Relaxed structures: F-43m ZnTe(110) on C2/c Ta2O5(100)

4 cells of ZnTe(110) on 4 of Ta2O5(100), with [1-1-2] along [011]; the film is strained by +4.2% and −2.2% in the plane and −0.7% along its normal. The learned potential PET-MAD placed the film on the substrate, for up to three pairs of terminations. DFT then relaxed up to 6 Å on each side of the interface, with the rest of the substrate held and the rest of the film rigid, and the same atoms of each slab alone.

The interface (120 O, 48 Ta, 36 Te and 36 Zn atoms), relaxed in r2SCAN+rVV10:
240
Lattice="4.8378 5.5109 0 -9.6756 11.0218 0 0 0 50.4" pbc="T T F"
O -0.148 2.388 6.616
O 0.137 5.141 6.617
O -4.986 7.898 6.616
O -0.148 7.898 6.616
O -4.7 10.652 6.617
O 0.137 10.652 6.617
O -4.986 13.409 6.616
O -4.701 16.163 6.617
Ta 1.074 3.646 7.425
O -2.282 4.876 7.429
O 2.556 4.876 7.429
Ta -1.083 6.403 7.423
Ta 3.755 6.403 7.423
O -2.569 7.63 7.43
O 2.269 7.63 7.43
Ta -3.764 9.157 7.425
Ta 1.074 9.157 7.425
O -7.12 10.387 7.429
O -2.282 10.387 7.429
Ta -5.921 11.914 7.423
Ta -1.083 11.914 7.423
O -7.406 13.141 7.43
O -2.569 13.141 7.43
Ta -3.764 14.668 7.425
O -0.496 0.986 9.218
O 0.492 3.737 9.221
O -5.333 6.497 9.218
O -0.496 6.497 9.218
O -4.346 9.248 9.221
O 0.492 9.248 9.221
O -5.333 12.008 9.218
O -4.346 14.759 9.221
O -2.139 2.864 10.557
O -2.699 5.619 10.558
O 2.139 5.619 10.558
O -6.977 8.375 10.557
O -2.139 8.375 10.557
O -7.536 11.13 10.558
O -2.699 11.13 10.558
O -6.977 13.886 10.557
Ta 1.195 4.095 10.952
Ta -1.194 6.85 10.952
Ta 3.644 6.85 10.952
Ta -3.643 9.606 10.952
Ta 1.195 9.606 10.952
Ta -6.031 12.361 10.952
Ta -1.194 12.361 10.952
Ta -3.643 15.117 10.952
O 0.348 2.291 11.767
O -0.348 5.046 11.767
O -4.49 7.802 11.767
O 0.348 7.802 11.767
O -5.186 10.557 11.767
O -0.348 10.557 11.767
O -4.49 13.312 11.767
O -5.186 16.068 11.767
O -2.767 3.976 12.871
O 2.071 3.976 12.871
O -2.071 6.731 12.871
O 2.767 6.732 12.871
O -7.605 9.487 12.871
O -2.767 9.487 12.871
O -6.909 12.242 12.871
O -2.071 12.242 12.871
Ta 1.231 2.188 13.688
Ta -1.231 4.943 13.688
Ta 3.607 4.943 13.688
Ta -3.607 7.699 13.688
Ta 1.231 7.699 13.688
Ta -6.069 10.454 13.688
Ta -1.231 10.454 13.688
Ta -3.607 13.21 13.688
O 0.273 0.659 14.073
O -0.273 3.414 14.073
O -4.565 6.17 14.073
O 0.273 6.17 14.073
O -5.111 8.925 14.073
O -0.273 8.925 14.073
O -4.565 11.681 14.073
O -5.111 14.436 14.073
O 1.959 2.548 15.418
O -1.959 5.304 15.418
O 2.879 5.304 15.418
O -2.879 8.059 15.418
O 1.959 8.059 15.418
O -6.797 10.815 15.418
O -1.959 10.815 15.418
O -2.879 13.57 15.418
O -0.273 1.682 16.764
O 0.273 4.437 16.764
O -5.111 7.193 16.764
O -0.273 7.193 16.764
O -4.565 9.948 16.764
O 0.273 9.948 16.764
O -5.111 12.704 16.764
O -4.565 15.459 16.764
Ta 1.231 2.908 17.149
Ta -1.231 5.664 17.149
Ta 3.607 5.664 17.149
Ta -3.607 8.419 17.149
Ta 1.231 8.419 17.149
Ta -6.069 11.175 17.149
Ta -1.231 11.175 17.149
Ta -3.607 13.93 17.149
O -2.071 3.876 17.966
O 2.767 3.876 17.966
O -2.767 6.631 17.966
O 2.071 6.631 17.966
O -6.909 9.387 17.966
O -2.071 9.387 17.966
O -7.604 12.142 17.966
O -2.767 12.142 17.966
O -0.356 11.06 19.044
O 0.355 2.801 19.074
O -0.355 5.564 19.072
O 4.5 5.566 19.076
O -4.495 8.337 19.067
O 0.355 8.309 19.075
O -5.178 11.074 19.1
O -4.492 13.826 19.08
Ta -1.209 3.749 19.84
Ta -3.648 6.503 19.831
Ta 1.175 6.527 19.924
Ta -1.201 9.262 19.882
Ta -8.476 12.038 19.915
Ta -3.634 12.049 19.893
Ta -6.036 14.801 19.872
Ta -5.998 9.3 19.959
O -2.72 4.976 20.275
O 2.135 4.991 20.28
O -2.132 7.719 20.254
O 2.704 7.732 20.276
O -7.508 10.514 20.29
O -2.698 10.516 20.271
O -6.965 13.267 20.276
O -2.153 13.292 20.294
O -4.477 6.939 21.479
O -0.514 4.106 21.569
O -0.48 9.639 21.576
O -5.286 15.183 21.596
O 0.539 1.355 21.655
O 0.548 6.855 21.679
O -4.334 12.34 21.673
O -5.359 9.615 21.754
O -2.661 8.645 22.893
O 2.298 3.015 23.236
O -2.225 5.884 23.209
Ta -3.696 7.087 23.18
Ta -1.206 4.235 23.302
O -7.29 8.399 23.348
O -7.09 11.211 23.337
O 2.551 5.765 23.446
Ta -1.106 9.739 23.381
Ta -5.902 15.288 23.367
Ta 1.075 1.538 23.487
Ta 1.025 6.947 23.538
O 2.096 8.574 23.529
O -2.381 11.21 23.547
Ta -3.759 12.496 23.452
Ta -5.975 9.755 23.563
O -4.612 5.493 23.826
O -0.281 2.694 24.065
O 0.082 5.323 24.121
O -0.416 8.128 24.117
O -9.502 10.987 24.215
O -4.957 13.803 24.207
O -4.753 8.185 24.402
O -4.786 11.12 24.531
Zn -4.971 7.632 26.373
Zn -5.554 11.574 26.399
Te -7.584 13.323 26.401
Te -6.897 9.34 26.522
Te 0.991 6.689 26.639
Te -0.685 10.587 26.563
Zn 2.621 4.746 27.028
Zn 1.332 9.157 27.199
Te -3.041 7.899 28.429
Zn 0.568 2.106 28.54
Zn -0.834 6.434 28.576
Te -4.116 12.007 28.591
Te -1.473 3.902 28.709
Zn -2.071 10.326 28.729
Te 4.432 5.196 28.776
Zn -3.275 14.467 28.789
Zn -4.373 7.61 30.706
Zn -5.633 11.769 30.748
Te 1.966 2.441 30.77
Zn 2.779 4.939 30.822
Te 0.715 6.625 30.755
Zn 1.676 9.057 30.766
Te -6.484 9.285 30.802
Te -0.468 10.664 30.788
Zn 0.418 2.146 32.907
Te -1.682 3.813 32.906
Te 4.366 5.191 32.906
Zn -0.792 6.279 32.907
Te -2.891 7.947 32.906
Zn -2.001 10.412 32.907
Te -4.101 12.08 32.906
Zn -3.211 14.545 32.907
Te 1.947 2.436 35.043
Zn 2.837 4.901 35.044
Te 0.737 6.569 35.043
Zn -4.42 7.657 35.044
Zn 1.627 9.034 35.044
Te -6.519 9.324 35.043
Te -0.472 10.702 35.043
Zn -5.629 11.79 35.044
Zn 0.418 2.146 37.182
Te -1.682 3.813 37.181
Te 4.366 5.191 37.181
Zn -0.792 6.279 37.182
Te -2.891 7.947 37.181
Zn -2.001 10.412 37.182
Te -4.101 12.08 37.181
Zn -3.211 14.545 37.182
Te 1.933 2.435 39.329
Zn 2.826 4.904 39.291
Te 0.724 6.568 39.329
Zn -4.431 7.659 39.291
Zn 1.616 9.037 39.291
Te -6.533 9.323 39.329
Te -0.486 10.701 39.329
Zn -5.641 11.792 39.291
Te -1.675 3.826 41.424
Te 4.372 5.204 41.424
Te -2.885 7.959 41.424
Te -4.094 12.092 41.424
Zn 0.431 2.158 41.522
Zn -0.779 6.291 41.522
Zn -1.988 10.425 41.522
Zn -3.198 14.558 41.522
Zn 2.378 4.819 43.027
Zn -4.879 7.574 43.027
Zn 1.168 8.952 43.027
Zn -6.088 11.707 43.027
Te 1.805 2.413 43.752
Te 0.596 6.546 43.752
Te -6.661 9.302 43.752
Te -0.614 10.68 43.752

The strained slab of F-43m ZnTe(110) alone (36 Te and 36 Zn atoms), relaxed in r2SCAN+rVV10:
72
Lattice="4.8378 5.5109 0 -9.6756 11.0218 0 0 0 30.72" pbc="T T F"
Te 1.782 2.405 6.654
Te 0.574 6.539 6.654
Te -6.684 9.293 6.653
Te -0.638 10.669 6.653
Zn 2.352 4.81 7.378
Zn -4.905 7.564 7.377
Zn 1.143 8.944 7.377
Zn -6.115 11.7 7.376
Zn 0.407 2.15 8.883
Zn -0.802 6.284 8.882
Zn -2.012 10.417 8.883
Zn -3.222 14.55 8.882
Te -1.698 3.818 8.98
Te 4.348 5.196 8.981
Te -2.908 7.952 8.979
Te -4.118 12.084 8.98
Te 1.909 2.429 11.074
Zn 2.8 4.897 11.112
Te 0.699 6.563 11.074
Zn -4.456 7.652 11.112
Zn 1.592 9.031 11.112
Te -6.558 9.316 11.073
Te -0.51 10.694 11.074
Zn -5.666 11.785 11.112
Zn 0.396 2.138 13.222
Te -1.703 3.806 13.221
Te 4.344 5.184 13.221
Zn -0.813 6.271 13.222
Te -2.913 7.939 13.221
Zn -2.023 10.405 13.222
Te -4.122 12.072 13.221
Zn -3.232 14.538 13.222
Te 1.925 2.428 15.358
Zn 2.815 4.894 15.359
Te 0.716 6.562 15.358
Zn -4.441 7.649 15.359
Zn 1.606 9.027 15.359
Te -6.541 9.317 15.358
Te -0.494 10.695 15.358
Zn -5.651 11.782 15.359
Zn 0.396 2.138 17.497
Te -1.703 3.806 17.496
Te 4.344 5.184 17.496
Zn -0.813 6.271 17.497
Te -2.913 7.939 17.496
Zn -2.023 10.405 17.497
Te -4.122 12.072 17.496
Zn -3.232 14.538 17.497
Te 1.912 2.427 19.644
Zn 2.804 4.896 19.606
Te 0.702 6.561 19.644
Zn -4.453 7.652 19.606
Zn 1.595 9.03 19.606
Te -6.554 9.316 19.644
Te -0.507 10.694 19.644
Zn -5.662 11.785 19.606
Te -1.697 3.819 21.739
Te 4.351 5.196 21.739
Te -2.906 7.952 21.739
Te -4.116 12.085 21.739
Zn 0.41 2.151 21.837
Zn -0.8 6.284 21.837
Zn -2.009 10.417 21.837
Zn -3.219 14.551 21.837
Zn 2.357 4.811 23.342
Zn -4.9 7.567 23.342
Zn 1.147 8.945 23.342
Zn -6.11 11.7 23.342
Te 1.784 2.406 24.067
Te 0.574 6.539 24.067
Te -6.682 9.295 24.067
Te -0.635 10.672 24.067
